Relaxed surfaces of MgHgTe2 (R3m)

Miller indices refer to the conventional cell with roughly a = 4.7 Å, c = 22.7 Å. A slab's termination, or an adsorbate's site, needn't be the most stable one. Unless it was free, the lattice is the bulk crystal's, which may come from another functional.

A (01-18) slab (7 Hg, 7 Mg and 14 Te atoms), relaxed in r2SCAN+rVV10 with the first 12 atoms held:
28
Lattice="4.5985 0 0 0 12.9637 0 0 0 28.0972" pbc="T T F"
Te 0 11.186 11.728
Hg 2.299 3.112 11.768
Te 0 4.751 11.795
Mg 2.299 9.617 11.801
Te 2.299 7.924 14.012
Te 2.299 1.489 14.079
Mg 0 6.355 14.085
Hg 0 12.813 14.052
Te 0 4.662 16.296
Hg 2.299 9.551 16.336
Mg 2.299 3.092 16.369
Te 0 11.19 16.363
Te 0 4.819 6.953
Te 0 11.412 7.012
Mg 2.299 3.601 7.789
Hg 2.299 10.109 7.832
Hg 0 6.267 9.334
Mg 0 12.809 9.421
Te 2.299 1.438 9.474
Te 2.299 7.946 9.564
Te 2.299 1.369 18.545
Te 2.299 7.85 18.614
Hg 0 6.167 18.728
Mg 0 12.742 18.736
Hg 2.299 3.482 20.348
Mg 2.299 9.984 20.338
Te 0 11.258 21.054
Te 0 4.781 21.172

A (11-20) slab (7 Hg, 7 Mg and 14 Te atoms), relaxed in r2SCAN+rVV10:
28
Lattice="7.8947 0 0 -2.6785 7.5009 0 0 0 28.1154" pbc="T T F"
Te 2.525 6.563 6.868
Te -0.175 2.818 6.992
Mg 7.547 0.197 7.746
Hg 2.229 3.947 7.751
Hg 1.416 7.413 9.278
Mg -1.275 3.716 9.365
Te 4 2.749 9.512
Te -1.312 6.5 9.51
Te -0.067 2.744 11.726
Te 2.652 6.535 11.714
Hg 2.598 3.706 11.795
Mg -2.591 7.454 11.793
Te 3.988 2.776 14.058
Mg -1.268 3.704 14.058
Te -1.33 6.486 14.058
Hg 1.349 7.45 14.058
Hg 2.598 3.706 16.32
Mg -2.591 7.454 16.322
Te -0.067 2.744 16.389
Te 2.652 6.535 16.402
Te 4 2.749 18.604
Te -1.312 6.5 18.606
Mg -1.275 3.716 18.75
Hg 1.416 7.413 18.838
Mg 7.547 0.197 20.369
Hg 2.229 3.947 20.365
Te -0.175 2.818 21.124
Te 2.525 6.563 21.248

A (01-18) slab (7 Hg, 7 Mg and 14 Te atoms), relaxed in r2SCAN+rVV10 with the first 16 atoms held:
28
Lattice="4.5985 0 0 0 12.9637 0 0 0 30.3414" pbc="T T F"
Te 2.299 7.924 11.688
Hg 0 12.813 11.728
Te 2.299 1.489 11.755
Mg 0 6.355 11.762
Mg 2.299 3.092 14.045
Te 0 4.662 13.972
Hg 2.299 9.551 14.012
Te 0 11.19 14.039
Te 2.299 1.399 16.256
Hg 0 6.289 16.296
Te 2.299 7.928 16.323
Mg 0 12.794 16.329
Te 0 11.101 18.54
Hg 2.299 3.026 18.58
Te 0 4.666 18.607
Mg 2.299 9.531 18.613
Te 2.299 8.548 7.048
Hg 0 7.313 7.749
Te 0 4.92 9.28
Te 0 11.403 9.36
Mg 2.299 9.891 9.584
Hg 2.299 3.58 10.047
Hg 0 0.186 20.301
Mg 0 6.577 20.849
Te 2.299 8.071 20.88
Te 2.299 1.472 21.093
Mg 2.299 3.923 22.441
Te 0 5.028 23.201

A (10-14) slab (10 Hg, 10 Mg and 20 Te atoms), relaxed in r2SCAN+rVV10 with the first 20 atoms held:
40
Lattice="9.1364 0 0 0 9.197 0 0 0 30.5477" pbc="T T F"
Te 0.042 2.299 12.026
Te 0.042 6.898 12.026
Te 4.543 2.299 12.073
Te 4.543 6.898 12.073
Mg 4.631 0 13.642
Mg 4.631 4.598 13.642
Hg 0.03 0 13.665
Hg 0.03 4.598 13.665
Te 2.356 0 15.266
Te 6.858 0 15.314
Te 2.356 4.598 15.266
Te 6.858 4.598 15.314
Hg 2.344 2.299 16.906
Mg 6.946 2.299 16.882
Hg 2.344 6.898 16.906
Mg 6.946 6.898 16.882
Te 4.671 2.299 18.507
Te 4.671 6.898 18.507
Te 0.036 2.299 18.555
Te 0.036 6.898 18.555
Hg 4.603 4.6 8.557
Te 6.673 9.196 8.631
Te 7.231 4.598 8.708
Te 2.342 0.002 8.82
Te 1.987 4.601 8.78
Mg 9.041 0.005 9.911
Hg 6.736 2.265 10.294
Hg 6.74 6.931 10.296
Mg 2.361 2.285 10.358
Mg 2.361 6.916 10.358
Mg 0.083 4.646 20.182
Mg 0.083 9.15 20.18
Hg 4.632 4.747 20.307
Hg 4.629 9.049 20.306
Mg 2.579 2.301 20.641
Te 2.292 4.685 21.841
Te 2.292 9.113 21.841
Te 6.973 0.328 21.866
Te 6.974 4.271 21.869
Hg 7.023 6.898 22.03

A (01-15) slab (5 Hg, 5 Mg and 10 Te atoms), relaxed in r2SCAN+rVV10 with the first 8 atoms held:
20
Lattice="4.5985 0 0 2.2992 9.9666 0 0 0 28.0651" pbc="T T F"
Te 2.299 5.533 11.562
Mg 4.598 4.022 11.993
Te 4.598 9.251 13.102
Hg 2.299 7.649 13.451
Te 4.598 2.881 14.533
Mg 2.299 1.37 14.963
Te 2.299 6.599 16.072
Hg 4.598 4.997 16.422
Te 2.299 4.528 7.06
Hg 4.598 3.51 8.17
Te 4.598 8.098 8.323
Mg 2.299 6.659 8.904
Hg 2.299 0.084 10.176
Te 4.598 1.78 10.361
Te 2.299 0.123 17.471
Mg 2.299 8.589 18.017
Hg 2.299 2.484 18.803
Te 4.598 3.95 19.248
Mg 4.598 6.506 20.27
Te 2.299 7.87 20.692
